Relaxed structures from a DFT study of interstitial H at the prismatic stacking fault on (11-20) in GaN (P63mc)

They can include metastable forms and reference structures, such as a clean host or a free molecule. Learned potentials proposed many of the starting structures, and made any amorphous part.

A guest at one site (Ga120HN120, charge +1), relaxed in r2SCAN:
241
Lattice="10.3685 0 0 0 11.0286 0 -2.5921 0 24.0629" pbc="T T T"
N 3.328 0.877 0.533
Ga -0.002 0.92 0.718
Ga 5.305 0.88 0.669
N 8.413 0.919 0.727
N 0.62 4.592 0.733
Ga 2.566 4.591 0.717
N 5.799 4.583 0.729
Ga 7.756 4.596 0.72
Ga -0.013 6.439 0.725
N 3.218 6.424 0.734
Ga 5.173 6.428 0.726
N 8.403 6.43 0.73
N 0.636 10.118 0.737
Ga 2.574 10.085 0.738
N 5.845 10.074 0.723
Ga 7.797 10.092 0.724
H 3.28 1.707 1.121
N 5.795 1.817 2.301
Ga 7.763 1.834 2.32
Ga -0.059 3.714 2.322
N 3.204 3.672 2.339
Ga 5.181 3.664 2.322
N 8.375 3.679 2.323
N 5.808 7.346 2.321
Ga 7.763 7.347 2.321
N 0.627 7.352 2.323
Ga 2.578 7.354 2.319
Ga -0.014 9.188 2.329
N 3.221 9.204 2.328
Ga 5.179 9.183 2.322
N 8.407 9.186 2.328
N 0.563 1.846 2.357
Ga 2.387 2.006 2.726
Ga 5.182 0.913 3.915
N 8.368 0.915 3.922
N 0.62 4.595 3.917
N 5.795 4.585 3.913
Ga 7.749 4.598 3.924
Ga -0.022 6.44 3.921
Ga 5.175 6.433 3.918
N 8.396 6.432 3.915
N 3.22 6.454 3.918
N 0.617 10.106 3.921
Ga 2.564 10.091 3.933
N 5.798 10.103 3.914
Ga 7.751 10.097 3.92
Ga -0.07 0.891 3.959
N 3.215 0.907 3.979
Ga 2.57 4.647 3.954
N 0.619 1.832 5.515
N 5.796 1.832 5.508
Ga 7.748 1.842 5.523
Ga -0.024 3.675 5.519
N 3.207 3.679 5.515
Ga 5.166 3.672 5.517
N 8.394 3.677 5.508
N 0.624 7.347 5.511
N 5.807 7.346 5.508
Ga 2.575 7.361 5.525
Ga 7.761 7.352 5.515
Ga -0.02 9.18 5.522
N 3.215 9.195 5.518
Ga 5.169 9.183 5.517
N 8.397 9.191 5.51
Ga 2.57 1.842 5.602
Ga -0.024 0.902 7.115
N 3.222 0.916 7.137
Ga 5.174 0.901 7.109
N 8.397 0.925 7.101
N 0.623 4.585 7.101
Ga 2.572 4.612 7.115
N 5.807 4.584 7.099
Ga 7.758 4.606 7.103
Ga -0.019 6.419 7.104
N 3.218 6.441 7.102
Ga 5.169 6.42 7.102
N 8.401 6.438 7.099
N 0.623 10.1 7.102
Ga 2.573 10.113 7.115
N 5.809 10.097 7.1
Ga 7.759 10.116 7.103
N 0.638 1.832 8.686
N 5.824 1.832 8.684
Ga 2.58 1.858 8.728
Ga 7.766 1.856 8.706
Ga -0.012 3.656 8.705
N 3.231 3.679 8.685
Ga 5.175 3.655 8.704
N 8.414 3.679 8.681
N 0.639 7.344 8.682
N 5.824 7.344 8.681
Ga 2.582 7.368 8.707
Ga 7.767 7.368 8.702
Ga -0.011 9.167 8.706
N 3.232 9.19 8.687
Ga 5.176 9.167 8.704
N 8.415 9.192 8.681
N 8.427 0.971 10.249
N 0.652 4.538 10.248
N 5.836 4.537 10.248
Ga 7.777 4.579 10.249
Ga 0 6.446 10.25
Ga 5.185 6.445 10.25
N 8.428 6.487 10.248
N 0.652 10.05 10.249
N 5.836 10.051 10.249
Ga 7.777 10.091 10.25
Ga -0.001 0.93 10.253
Ga 5.187 0.93 10.252
N 3.246 0.971 10.26
Ga 2.593 4.58 10.253
N 3.244 6.486 10.25
Ga 2.593 10.09 10.255
Ga 2.596 0.928 12.106
Ga 7.78 0.929 12.1
N 0.654 0.97 12.093
N 5.839 0.97 12.094
N 3.247 4.537 12.094
N 8.43 4.537 12.092
Ga 0.003 4.578 12.1
Ga 5.188 4.578 12.1
Ga 2.596 6.446 12.102
Ga 7.78 6.445 12.1
N 0.654 6.486 12.093
N 5.838 6.486 12.093
N 3.247 10.048 12.096
N 8.431 10.05 12.093
Ga 0.003 10.09 12.1
Ga 5.188 10.09 12.101
Ga -0.002 1.854 13.642
Ga 5.183 1.854 13.645
Ga 2.591 3.654 13.645
Ga 7.775 3.654 13.645
Ga -0.002 7.368 13.645
Ga 5.183 7.368 13.646
Ga 2.591 9.166 13.647
Ga 7.775 9.168 13.646
N 3.24 1.831 13.66
N 8.423 1.831 13.658
N 0.647 3.677 13.658
N 5.832 3.677 13.659
N 3.24 7.344 13.661
N 8.424 7.345 13.66
N 0.647 9.19 13.659
N 5.832 9.191 13.66
N 0.639 0.922 15.232
Ga 2.589 0.903 15.242
N 5.823 0.923 15.238
Ga 7.772 0.903 15.242
Ga -0.004 4.605 15.242
N 3.23 4.584 15.239
Ga 5.18 4.604 15.244
N 8.414 4.585 15.239
N 0.638 6.437 15.24
Ga 2.588 6.417 15.245
N 5.822 6.437 15.241
Ga 7.772 6.418 15.245
Ga -0.004 10.118 15.242
N 3.23 10.098 15.24
Ga 5.181 10.118 15.244
N 8.415 10.099 15.24
Ga 0 1.839 16.814
N 3.233 1.833 16.825
Ga 5.185 1.839 16.825
N 8.416 1.833 16.827
N 0.639 3.676 16.828
Ga 2.593 3.669 16.826
N 5.824 3.676 16.83
Ga 7.776 3.67 16.827
N 3.232 7.346 16.83
N 8.416 7.346 16.831
Ga 0 7.352 16.827
Ga 5.185 7.352 16.828
N 0.64 9.188 16.827
Ga 2.593 9.182 16.827
N 5.824 9.189 16.83
Ga 7.777 9.183 16.828
N 0.643 0.913 18.399
Ga 2.595 0.912 18.408
N 5.825 0.916 18.418
Ga 7.776 0.913 18.412
N -1.952 4.592 18.422
Ga 0 4.596 18.413
N 3.232 4.591 18.42
Ga 5.185 4.594 18.417
N 0.64 6.431 18.422
Ga 2.593 6.428 18.417
N 5.824 6.431 18.423
Ga 7.776 6.429 18.418
N -1.951 10.105 18.423
Ga 0.001 10.105 18.413
N 3.233 10.104 18.421
Ga 5.186 10.107 18.417
N -1.951 1.837 20.008
Ga 0 1.838 19.966
N 3.236 1.836 20
Ga 5.188 1.837 20
N 0.639 3.675 20.011
Ga 2.594 3.672 20.003
N 5.824 3.674 20.014
Ga 7.776 3.675 20.007
N -1.953 7.348 20.015
Ga 0 7.348 20.006
N 3.232 7.347 20.014
Ga 5.185 7.349 20.008
N 0.642 9.183 20.009
Ga 2.595 9.183 20.004
N 5.825 9.187 20.013
Ga 7.777 9.185 20.007
N 0.649 0.905 21.543
Ga 2.604 0.912 21.576
N 5.829 0.912 21.596
Ga 7.774 0.91 21.585
N -1.952 4.595 21.607
Ga -0.001 4.603 21.591
N 3.228 4.59 21.604
Ga 5.182 4.595 21.596
N 0.638 6.436 21.609
Ga 2.592 6.428 21.598
N 5.822 6.431 21.607
Ga 7.774 6.434 21.601
N -1.949 10.106 21.606
Ga 0.002 10.099 21.589
N 3.232 10.102 21.605
Ga 5.187 10.103 21.599
Ga -0.021 1.852 23.058
N -1.956 1.837 23.192
N 3.26 1.84 23.164
Ga 5.207 1.842 23.175
N 0.633 3.668 23.197
Ga 2.593 3.671 23.185
N 5.821 3.681 23.199
Ga 7.769 3.683 23.189
N 3.225 7.341 23.199
Ga 5.181 7.347 23.193
N -1.955 7.352 23.203
Ga -0.003 7.35 23.196
N 0.636 9.2 23.208
Ga 2.594 9.176 23.186
N 5.83 9.185 23.196
Ga 7.779 9.189 23.19

A guest at one site (Ga120HN120, charge +1), relaxed in r2SCAN:
241
Lattice="10.3685 0 0 0 11.0286 0 -2.5921 0 24.0629" pbc="T T T"
N 3.274 0.854 0.616
Ga -0.016 0.915 0.722
N 8.403 0.921 0.732
N 0.632 4.599 0.728
Ga 2.58 4.613 0.727
N 5.815 4.599 0.734
Ga 7.77 4.601 0.734
Ga -0.011 6.439 0.732
N 3.224 6.44 0.734
Ga 5.178 6.438 0.735
N 8.407 6.437 0.732
N 0.6 10.098 0.741
N 5.823 10.111 0.742
Ga 7.783 10.098 0.736
Ga 5.32 0.943 0.771
Ga 2.509 9.978 0.789
N 0.65 1.825 2.306
Ga 7.799 1.845 2.34
Ga -0.002 3.683 2.319
N 3.234 3.659 2.301
Ga 5.193 3.689 2.33
N 8.419 3.68 2.323
N 0.633 7.346 2.327
Ga 2.584 7.325 2.343
N 5.816 7.35 2.328
Ga 7.769 7.345 2.331
Ga -0.026 9.175 2.347
Ga 5.188 9.185 2.336
N 8.401 9.186 2.332
Ga 2.568 1.868 2.38
N 5.838 1.854 2.355
N 3.229 9.166 2.353
Ga 0.001 0.906 3.924
N 3.236 0.907 3.89
Ga 5.195 0.911 3.935
N 8.422 0.917 3.918
N 0.642 4.583 3.911
Ga 2.592 4.587 3.926
N 5.823 4.593 3.919
Ga 7.778 4.595 3.925
Ga -0.004 6.424 3.924
N 3.232 6.417 3.921
Ga 5.187 6.43 3.926
N 8.413 6.431 3.918
N 0.637 10.1 3.918
Ga 2.584 10.094 3.937
N 5.82 10.106 3.921
Ga 7.774 10.107 3.928
N 0.644 1.828 5.502
Ga 2.594 1.835 5.517
N 5.826 1.831 5.514
Ga 7.781 1.839 5.519
Ga 0.001 3.667 5.513
N 3.235 3.668 5.504
Ga 5.19 3.67 5.517
N 8.418 3.675 5.509
N 0.64 7.342 5.508
Ga 2.592 7.345 5.519
N 5.824 7.346 5.512
Ga 7.777 7.351 5.517
Ga -0.002 9.179 5.521
N 3.232 9.186 5.515
Ga 5.187 9.182 5.522
N 8.415 9.19 5.512
Ga 0 0.902 7.101
N 3.235 0.919 7.093
Ga 5.187 0.902 7.106
N 8.419 0.923 7.1
N 0.642 4.581 7.097
Ga 2.592 4.601 7.1
N 5.826 4.583 7.1
Ga 7.777 4.604 7.102
Ga -0.001 6.416 7.102
N 3.234 6.434 7.1
Ga 5.184 6.417 7.103
N 8.418 6.438 7.101
N 0.641 10.097 7.101
Ga 2.59 10.113 7.107
N 5.826 10.098 7.103
Ga 7.776 10.118 7.104
N 0.653 1.83 8.678
N 5.837 1.831 8.683
Ga 2.597 1.853 8.699
Ga 7.781 1.855 8.702
Ga 0.004 3.654 8.701
N 3.245 3.676 8.68
Ga 5.189 3.655 8.703
N 8.429 3.678 8.682
N 0.652 7.344 8.681
N 5.837 7.345 8.682
Ga 2.596 7.366 8.702
Ga 7.781 7.368 8.702
Ga 0.004 9.167 8.704
N 3.245 9.19 8.685
Ga 5.189 9.168 8.705
N 8.429 9.192 8.684
Ga 0.012 0.932 10.247
Ga 5.196 0.932 10.249
N 3.254 0.971 10.246
N 8.439 0.973 10.249
N 0.662 4.537 10.248
N 5.846 4.537 10.25
Ga 2.604 4.577 10.248
Ga 7.788 4.579 10.249
Ga 0.011 6.446 10.248
Ga 5.196 6.446 10.249
N 3.254 6.485 10.249
N 8.438 6.487 10.249
Ga 7.788 10.093 10.25
N 0.662 10.051 10.25
Ga 2.603 10.091 10.25
N 5.846 10.052 10.251
Ga 2.603 0.934 12.098
Ga 7.787 0.934 12.099
N 0.661 0.976 12.093
N 5.845 0.976 12.095
N 3.253 4.538 12.094
N 8.438 4.539 12.095
Ga 0.011 4.58 12.099
Ga 5.195 4.58 12.1
Ga 2.603 6.447 12.099
Ga 7.787 6.448 12.099
N 0.661 6.489 12.094
N 5.845 6.489 12.095
Ga 0.01 10.096 12.1
N 3.253 10.054 12.096
Ga 5.195 10.095 12.101
N 8.438 10.054 12.096
Ga 0.003 1.859 13.644
Ga 5.187 1.859 13.645
Ga 2.595 3.658 13.646
Ga 7.779 3.659 13.646
Ga 0.003 7.373 13.644
Ga 5.187 7.373 13.645
Ga 2.595 9.173 13.647
Ga 7.779 9.173 13.647
N 3.243 1.835 13.661
N 8.428 1.835 13.661
N 0.651 3.682 13.662
N 5.835 3.682 13.663
N 3.243 7.349 13.661
N 8.427 7.349 13.661
N 0.651 9.197 13.663
N 5.835 9.196 13.663
N 0.639 0.93 15.243
Ga 2.589 0.91 15.245
N 5.823 0.93 15.244
Ga 7.773 0.91 15.245
Ga -0.003 4.611 15.244
N 3.231 4.59 15.243
Ga 5.181 4.61 15.245
N 8.415 4.591 15.243
N 0.638 6.445 15.244
Ga 2.589 6.425 15.245
N 5.822 6.444 15.244
Ga 7.773 6.424 15.245
Ga -0.003 10.124 15.246
N 3.23 10.104 15.245
Ga 5.181 10.124 15.246
N 8.415 10.105 15.244
Ga -0.003 1.847 16.827
N 3.228 1.84 16.834
Ga 5.182 1.846 16.829
N 8.413 1.84 16.833
N 0.637 3.684 16.834
Ga 2.59 3.678 16.83
N 5.82 3.683 16.835
Ga 7.773 3.678 16.829
Ga -0.003 7.361 16.829
N 3.228 7.354 16.834
Ga 5.182 7.36 16.83
N 8.413 7.354 16.834
N 0.636 9.198 16.837
Ga 2.59 9.192 16.832
N 5.82 9.198 16.836
Ga 7.773 9.191 16.83
N 0.635 0.926 18.426
Ga 2.588 0.923 18.42
N 5.817 0.926 18.427
Ga 7.769 0.923 18.418
N -1.958 4.6 18.426
Ga -0.006 4.605 18.417
N 3.226 4.601 18.427
Ga 5.179 4.603 18.42
N 0.634 6.443 18.428
Ga 2.587 6.439 18.421
N 5.818 6.44 18.428
Ga 7.77 6.438 18.42
N -1.959 10.114 18.428
Ga -0.007 10.118 18.42
N 3.225 10.114 18.43
Ga 5.178 10.116 18.421
N -1.96 1.843 20.018
Ga -0.008 1.847 19.999
N 3.22 1.846 20.021
Ga 5.175 1.847 20.008
N 0.63 3.685 20.017
Ga 2.584 3.685 20.011
N 5.815 3.682 20.018
Ga 7.767 3.683 20.009
N -1.961 7.36 20.018
Ga -0.009 7.367 20.007
N 3.223 7.361 20.019
Ga 5.176 7.36 20.011
N 0.63 9.206 20.025
Ga 2.584 9.198 20.015
N 5.813 9.198 20.021
Ga 7.764 9.195 20.009
N 0.623 0.936 21.626
Ga 2.59 0.931 21.604
N 5.807 0.923 21.607
Ga 7.753 0.92 21.59
N -1.962 4.604 21.608
Ga -0.011 4.629 21.584
N 3.22 4.603 21.61
Ga 5.172 4.605 21.599
Ga 2.587 6.443 21.604
N 5.813 6.441 21.61
Ga 7.764 6.442 21.601
N 0.633 6.454 21.606
N -1.969 10.116 21.614
Ga -0.023 10.115 21.604
N 3.213 10.118 21.619
Ga 5.169 10.113 21.605
Ga -0.088 1.959 23.109
N 3.229 1.848 23.208
Ga 5.189 1.849 23.191
N -1.995 1.854 23.196
N 0.633 3.718 23.193
Ga 2.592 3.69 23.199
N 5.805 3.689 23.2
Ga 7.746 3.705 23.195
Ga -0.009 7.35 23.195
N -1.961 7.355 23.203
N 3.219 7.357 23.206
Ga 5.174 7.352 23.2
N 0.623 9.205 23.22
Ga 2.59 9.19 23.206
N 5.808 9.192 23.201
Ga 7.753 9.184 23.189
H 0.971 0.367 23.817

A guest at one site (Ga120HN120, charge +1), relaxed in r2SCAN:
241
Lattice="10.3685 0 0 0 11.0286 0 -2.5921 0 24.0629" pbc="T T T"
Ga 0.005 0.914 0.719
N 3.238 0.913 0.72
Ga 5.191 0.913 0.716
N 8.421 0.916 0.726
N 0.647 4.591 0.732
Ga 2.599 4.588 0.721
N 5.83 4.59 0.722
Ga 7.784 4.592 0.719
Ga 0.004 6.429 0.723
N 3.237 6.423 0.729
Ga 5.191 6.427 0.719
N 8.421 6.43 0.728
N 0.644 10.106 0.729
Ga 2.597 10.103 0.717
N 5.828 10.105 0.726
Ga 7.781 10.107 0.72
N 0.648 1.834 2.318
Ga 2.599 1.828 2.3
N 5.829 1.834 2.315
Ga 7.783 1.836 2.309
Ga 0.01 3.669 2.312
N 3.236 3.672 2.334
Ga 5.193 3.67 2.3
N 8.43 3.672 2.316
N 0.643 7.345 2.324
Ga 2.595 7.34 2.308
N 5.826 7.344 2.318
Ga 7.779 7.35 2.31
Ga 0 9.184 2.31
N 3.236 9.169 2.308
Ga 5.189 9.18 2.307
N 8.418 9.186 2.317
Ga -0.002 0.909 3.893
N 3.242 0.872 3.871
Ga 5.198 0.897 3.891
N 8.422 0.913 3.903
N 0.644 4.593 3.926
Ga 2.581 4.616 3.891
N 5.853 4.602 3.882
Ga 7.804 4.601 3.894
Ga -0.003 6.438 3.909
N 3.231 6.431 3.929
Ga 5.189 6.432 3.904
N 8.418 6.44 3.915
N 0.639 10.101 3.909
Ga 2.59 10.077 3.885
N 5.826 10.092 3.906
Ga 7.778 10.103 3.902
Ga 2.573 1.721 5.445
N 3.332 3.533 5.368
Ga 5.307 3.643 5.442
N 0.637 1.83 5.502
N 5.853 1.802 5.492
Ga 7.801 1.822 5.497
Ga 0.003 3.668 5.501
N 8.418 3.678 5.509
N 5.806 7.348 5.506
N 0.625 7.353 5.512
Ga 2.573 7.373 5.497
Ga 7.759 7.363 5.495
Ga -0.01 9.198 5.5
N 3.224 9.198 5.507
Ga 5.179 9.19 5.499
N 8.408 9.196 5.507
H 3.273 3.649 6.377
Ga -0.014 0.906 7.096
N 3.223 0.937 7.087
Ga 5.181 0.907 7.085
N 8.41 0.927 7.103
N 0.566 4.615 7.126
N 5.798 4.58 7.071
Ga 7.763 4.609 7.091
Ga 5.184 6.426 7.092
Ga -0.07 6.476 7.093
N 3.221 6.512 7.125
N 8.372 6.454 7.101
N 0.631 10.104 7.098
Ga 2.58 10.124 7.092
N 5.813 10.102 7.094
Ga 7.764 10.121 7.092
Ga 2.382 4.886 7.457
N 0.63 1.842 8.678
N 5.808 1.843 8.672
Ga 2.567 1.859 8.686
Ga 7.755 1.854 8.695
Ga -0.057 3.643 8.734
N 3.215 3.705 8.687
Ga 5.182 3.669 8.687
N 8.386 3.686 8.686
N 0.633 7.358 8.686
N 5.81 7.352 8.683
Ga 7.752 7.383 8.709
Ga -0.018 9.19 8.703
N 3.237 9.24 8.694
Ga 5.183 9.187 8.699
N 8.41 9.202 8.684
Ga 2.576 7.454 8.756
Ga 5.179 0.948 10.25
N 3.236 1.014 10.248
N 8.42 0.987 10.247
N 5.815 4.549 10.244
N 8.417 6.494 10.249
N 0.647 10.067 10.249
N 5.831 10.069 10.248
Ga -0.009 0.941 10.253
N 0.643 4.541 10.254
Ga 2.582 4.569 10.317
Ga 7.757 4.59 10.256
Ga -0.012 6.459 10.258
N 3.227 6.492 10.256
Ga 5.173 6.458 10.254
Ga 2.587 10.135 10.258
Ga 7.772 10.106 10.252
Ga 7.773 0.945 12.104
N 0.647 0.989 12.093
Ga 2.588 0.956 12.109
N 5.831 0.99 12.091
N 8.417 4.547 12.095
Ga -0.012 4.592 12.115
N 3.245 4.554 12.12
Ga 5.189 4.592 12.112
N 0.645 6.497 12.096
Ga 2.586 6.468 12.118
N 5.83 6.498 12.093
Ga 7.773 6.459 12.107
Ga -0.002 10.107 12.106
N 3.241 10.077 12.094
Ga 5.184 10.11 12.104
N 8.425 10.064 12.093
N 3.235 1.846 13.667
N 8.418 1.842 13.662
Ga -0.008 1.865 13.654
Ga 5.179 1.866 13.653
N 0.64 3.69 13.665
Ga 2.583 3.665 13.671
N 5.827 3.689 13.665
Ga 7.77 3.664 13.657
Ga -0.008 7.382 13.655
N 3.235 7.364 13.665
Ga 5.18 7.382 13.653
N 8.417 7.357 13.661
N 0.643 9.205 13.659
Ga 2.587 9.189 13.651
N 5.826 9.205 13.658
Ga 7.771 9.183 13.651
N 0.635 0.934 15.242
N 5.819 0.934 15.242
N 3.227 4.599 15.25
N 8.41 4.596 15.244
N 0.634 6.449 15.242
N 5.818 6.45 15.241
N 3.227 10.111 15.243
N 8.411 10.109 15.242
Ga 2.585 0.915 15.255
Ga 7.769 0.914 15.253
Ga -0.009 4.616 15.257
Ga 5.177 4.616 15.256
Ga 2.584 6.433 15.256
Ga 7.769 6.429 15.253
Ga -0.007 10.129 15.253
Ga 5.178 10.129 15.252
Ga -0.002 1.847 16.837
N 3.23 1.842 16.835
Ga 5.183 1.847 16.837
N 8.414 1.841 16.833
N 0.637 3.684 16.834
Ga 2.59 3.679 16.842
N 5.822 3.685 16.834
Ga 7.775 3.678 16.839
Ga -0.002 7.362 16.838
N 3.23 7.357 16.836
Ga 5.183 7.362 16.838
N 8.414 7.355 16.834
N 0.638 9.199 16.832
Ga 2.591 9.194 16.837
N 5.822 9.199 16.832
Ga 7.775 9.193 16.836
N 0.64 0.923 18.424
Ga 2.593 0.921 18.427
N 5.824 0.924 18.424
Ga 7.777 0.921 18.426
N -1.952 4.598 18.427
Ga 0 4.601 18.429
N 3.233 4.599 18.428
Ga 5.185 4.601 18.428
N 0.64 6.438 18.425
Ga 2.593 6.436 18.428
N 5.824 6.438 18.425
Ga 7.777 6.435 18.428
N -1.952 10.112 18.426
Ga 0.001 10.115 18.427
N 3.232 10.113 18.426
Ga 5.185 10.115 18.427
N -1.95 1.84 20.017
Ga 0.003 1.84 20.015
N 3.235 1.84 20.016
Ga 5.187 1.841 20.015
N 0.642 3.677 20.017
Ga 2.595 3.677 20.016
N 5.827 3.678 20.016
Ga 7.779 3.677 20.017
N -1.95 7.354 20.018
Ga 0.003 7.354 20.017
N 3.234 7.354 20.018
Ga 5.187 7.355 20.016
N 0.642 9.191 20.015
Ga 2.595 9.191 20.015
N 5.826 9.192 20.015
Ga 7.779 9.191 20.015
N 0.644 0.917 21.604
Ga 2.597 0.917 21.603
N 5.828 0.918 21.606
Ga 7.78 0.918 21.604
N -1.948 4.595 21.611
Ga 0.004 4.595 21.607
N 3.236 4.596 21.607
Ga 5.189 4.596 21.605
N 0.644 6.432 21.609
Ga 2.597 6.432 21.605
N 5.828 6.433 21.608
Ga 7.781 6.432 21.606
N -1.949 10.109 21.609
Ga 0.004 10.108 21.604
N 3.236 10.109 21.607
Ga 5.189 10.11 21.604
N -1.948 1.836 23.199
Ga 0.005 1.834 23.189
N 3.238 1.836 23.197
Ga 5.19 1.837 23.193
N 0.645 3.671 23.201
Ga 2.598 3.672 23.19
N 5.83 3.674 23.198
Ga 7.782 3.673 23.196
N -1.948 7.35 23.202
Ga 0.005 7.349 23.195
N 3.236 7.35 23.2
Ga 5.189 7.351 23.195
N 0.644 9.186 23.196
Ga 2.597 9.187 23.192
N 5.828 9.188 23.198
Ga 7.781 9.188 23.194

A guest at one site (Ga120HN120, charge +1), relaxed in r2SCAN:
241
Lattice="10.3685 0 0 0 11.0286 0 -2.5921 0 24.0629" pbc="T T T"
Ga 0 0.92 0.715
N 3.231 0.919 0.727
Ga 5.183 0.919 0.719
N 8.415 0.92 0.719
N 0.638 4.597 0.727
Ga 2.591 4.599 0.72
N 5.823 4.597 0.729
Ga 7.776 4.599 0.718
Ga 0 6.434 0.72
N 3.231 6.436 0.73
Ga 5.184 6.435 0.722
N 8.415 6.435 0.726
N 0.639 10.112 0.727
Ga 2.591 10.111 0.722
N 5.823 10.111 0.729
Ga 7.776 10.111 0.717
N 0.641 1.841 2.313
Ga 2.592 1.843 2.303
N 5.816 1.838 2.322
Ga 7.768 1.842 2.291
Ga -0.002 3.678 2.31
N 3.229 3.679 2.319
Ga 5.18 3.679 2.311
N 8.412 3.676 2.318
N 0.637 7.355 2.318
Ga 2.59 7.356 2.312
N 5.822 7.354 2.321
Ga 7.774 7.356 2.307
Ga -0.002 9.19 2.307
N 3.23 9.195 2.323
Ga 5.181 9.19 2.31
N 8.413 9.193 2.316
Ga -0.004 0.91 3.881
N 3.22 0.928 3.919
Ga 5.173 0.915 3.901
N 8.418 0.911 3.881
N 0.639 4.598 3.906
Ga 2.591 4.605 3.898
N 5.814 4.594 3.914
Ga 7.767 4.61 3.891
Ga -0.002 6.435 3.901
N 3.229 6.439 3.911
Ga 5.18 6.435 3.904
N 8.413 6.438 3.904
N 0.639 10.108 3.908
Ga 2.589 10.111 3.905
N 5.814 10.111 3.916
Ga 7.767 10.106 3.895
Ga 2.513 1.875 5.448
Ga 7.85 1.889 5.421
N 0.571 1.841 5.498
N 5.864 1.856 5.473
Ga -0.005 3.704 5.497
N 3.219 3.676 5.505
Ga 5.172 3.685 5.503
N 8.417 3.714 5.5
N 0.639 7.345 5.504
Ga 2.59 7.348 5.5
Ga 7.767 7.341 5.492
N 5.815 7.351 5.507
Ga -0.001 9.174 5.481
N 3.22 9.199 5.514
Ga 5.174 9.186 5.495
N 8.421 9.176 5.479
Ga -0.041 0.911 7.095
N 2.955 0.937 7.101
Ga 5.885 0.904 7.094
N 8.314 0.93 7.098
H 3.964 0.957 7.105
N 0.635 4.593 7.097
Ga 2.583 4.61 7.093
N 5.812 4.585 7.098
Ga 7.762 4.62 7.092
Ga -0.008 6.43 7.093
N 3.227 6.441 7.098
Ga 5.175 6.427 7.094
N 8.407 6.449 7.098
Ga 7.854 10.026 7.094
N 0.575 10.095 7.099
Ga 2.517 10.064 7.094
N 5.869 10.057 7.098
N 0.582 1.841 8.691
N 5.871 1.857 8.717
Ga -0.004 3.689 8.702
N 3.229 3.679 8.683
Ga 5.172 3.671 8.697
N 8.427 3.719 8.686
N 0.649 7.343 8.684
N 5.825 7.348 8.683
Ga 2.592 7.363 8.701
Ga 7.769 7.357 8.707
Ga -0.001 9.158 8.721
N 3.231 9.201 8.675
Ga 5.176 9.169 8.707
N 8.431 9.178 8.709
Ga 2.514 1.893 8.759
Ga 7.841 1.91 8.779
N 3.239 0.978 10.246
N 5.834 4.539 10.249
N 5.834 10.059 10.246
Ga 0.004 0.928 10.274
Ga 5.18 0.928 10.255
N 8.439 0.964 10.277
N 0.661 4.544 10.254
Ga 2.601 4.593 10.257
Ga 7.774 4.6 10.263
Ga 0.007 6.451 10.258
N 3.249 6.496 10.254
Ga 5.188 6.452 10.256
N 8.433 6.496 10.259
N 0.657 10.054 10.256
Ga 2.596 10.091 10.254
Ga 7.776 10.089 10.264
Ga 2.599 0.929 12.114
Ga 7.777 0.926 12.126
N 0.659 0.971 12.105
N 5.836 0.975 12.094
N 3.249 4.542 12.097
N 8.432 4.541 12.099
Ga 0.006 4.583 12.109
Ga 5.189 4.583 12.108
N 0.656 6.492 12.099
Ga 2.597 6.451 12.111
N 5.842 6.491 12.096
Ga 7.784 6.452 12.115
N 8.43 10.048 12.101
Ga 0.006 10.089 12.114
N 3.249 10.053 12.093
Ga 5.19 10.094 12.11
N 3.242 1.835 13.664
N 8.426 1.834 13.669
Ga 0.001 1.858 13.659
Ga 5.184 1.859 13.656
N 0.649 3.681 13.663
Ga 2.593 3.659 13.654
N 5.834 3.681 13.662
Ga 7.777 3.659 13.656
N 3.242 7.35 13.665
N 8.427 7.348 13.669
Ga 0.002 7.37 13.658
Ga 5.185 7.37 13.655
N 0.651 9.194 13.668
Ga 2.594 9.172 13.656
N 5.833 9.195 13.664
Ga 7.777 9.169 13.662
N 0.64 0.927 15.247
N 5.824 0.927 15.243
N 3.232 4.588 15.244
N 8.416 4.587 15.245
N 0.641 6.441 15.247
N 5.824 6.441 15.244
N 3.232 10.103 15.244
N 8.417 10.103 15.247
Ga 2.59 0.908 15.256
Ga 7.774 0.908 15.26
Ga -0.002 4.607 15.256
Ga 5.182 4.607 15.254
Ga 2.591 6.422 15.256
Ga 7.775 6.42 15.258
Ga -0.002 10.122 15.257
Ga 5.182 10.122 15.255
Ga 0.002 1.842 16.84
N 3.233 1.837 16.835
Ga 5.186 1.842 16.838
N 8.418 1.837 16.837
N 0.641 3.679 16.836
Ga 2.594 3.674 16.839
N 5.825 3.679 16.834
Ga 7.778 3.674 16.839
Ga 0.002 7.356 16.84
N 3.234 7.351 16.835
Ga 5.186 7.356 16.838
N 8.418 7.35 16.836
N 0.641 9.194 16.836
Ga 2.594 9.188 16.839
N 5.826 9.194 16.834
Ga 7.779 9.187 16.84
N 0.642 0.921 18.428
Ga 2.594 0.918 18.428
N 5.826 0.921 18.426
Ga 7.779 0.918 18.429
N -1.95 4.595 18.427
Ga 0.002 4.598 18.429
N 3.234 4.595 18.427
Ga 5.186 4.598 18.427
N 0.642 6.435 18.428
Ga 2.594 6.433 18.429
N 5.826 6.435 18.427
Ga 7.779 6.432 18.429
N -1.95 10.11 18.428
Ga 0.002 10.112 18.429
N 3.234 10.11 18.427
Ga 5.186 10.112 18.428
N -1.95 1.84 20.018
Ga 0.003 1.84 20.017
N 3.234 1.839 20.018
Ga 5.186 1.84 20.015
N 0.642 3.677 20.018
Ga 2.594 3.677 20.017
N 5.826 3.677 20.017
Ga 7.779 3.677 20.017
N -1.95 7.354 20.018
Ga 0.002 7.354 20.018
N 3.234 7.354 20.018
Ga 5.187 7.354 20.016
N 0.642 9.191 20.019
Ga 2.595 9.191 20.017
N 5.826 9.191 20.017
Ga 7.779 9.19 20.017
N 0.641 0.92 21.609
Ga 2.594 0.92 21.605
N 5.826 0.919 21.606
Ga 7.778 0.919 21.604
N -1.951 4.597 21.609
Ga 0.002 4.598 21.606
N 3.233 4.597 21.609
Ga 5.186 4.598 21.604
N 0.641 6.434 21.61
Ga 2.594 6.434 21.606
N 5.826 6.434 21.608
Ga 7.778 6.434 21.606
N -1.951 10.111 21.609
Ga 0.002 10.111 21.606
N 3.233 10.111 21.61
Ga 5.186 10.111 21.604
N -1.951 1.841 23.197
Ga 0.001 1.841 23.193
N 3.232 1.84 23.2
Ga 5.185 1.841 23.188
N 0.64 3.678 23.201
Ga 2.593 3.678 23.195
N 5.824 3.677 23.198
Ga 7.777 3.678 23.194
N -1.952 7.354 23.2
Ga 0.001 7.354 23.195
N 3.232 7.354 23.201
Ga 5.185 7.354 23.193
N 0.64 9.192 23.201
Ga 2.593 9.191 23.195
N 5.825 9.191 23.198
Ga 7.777 9.191 23.193
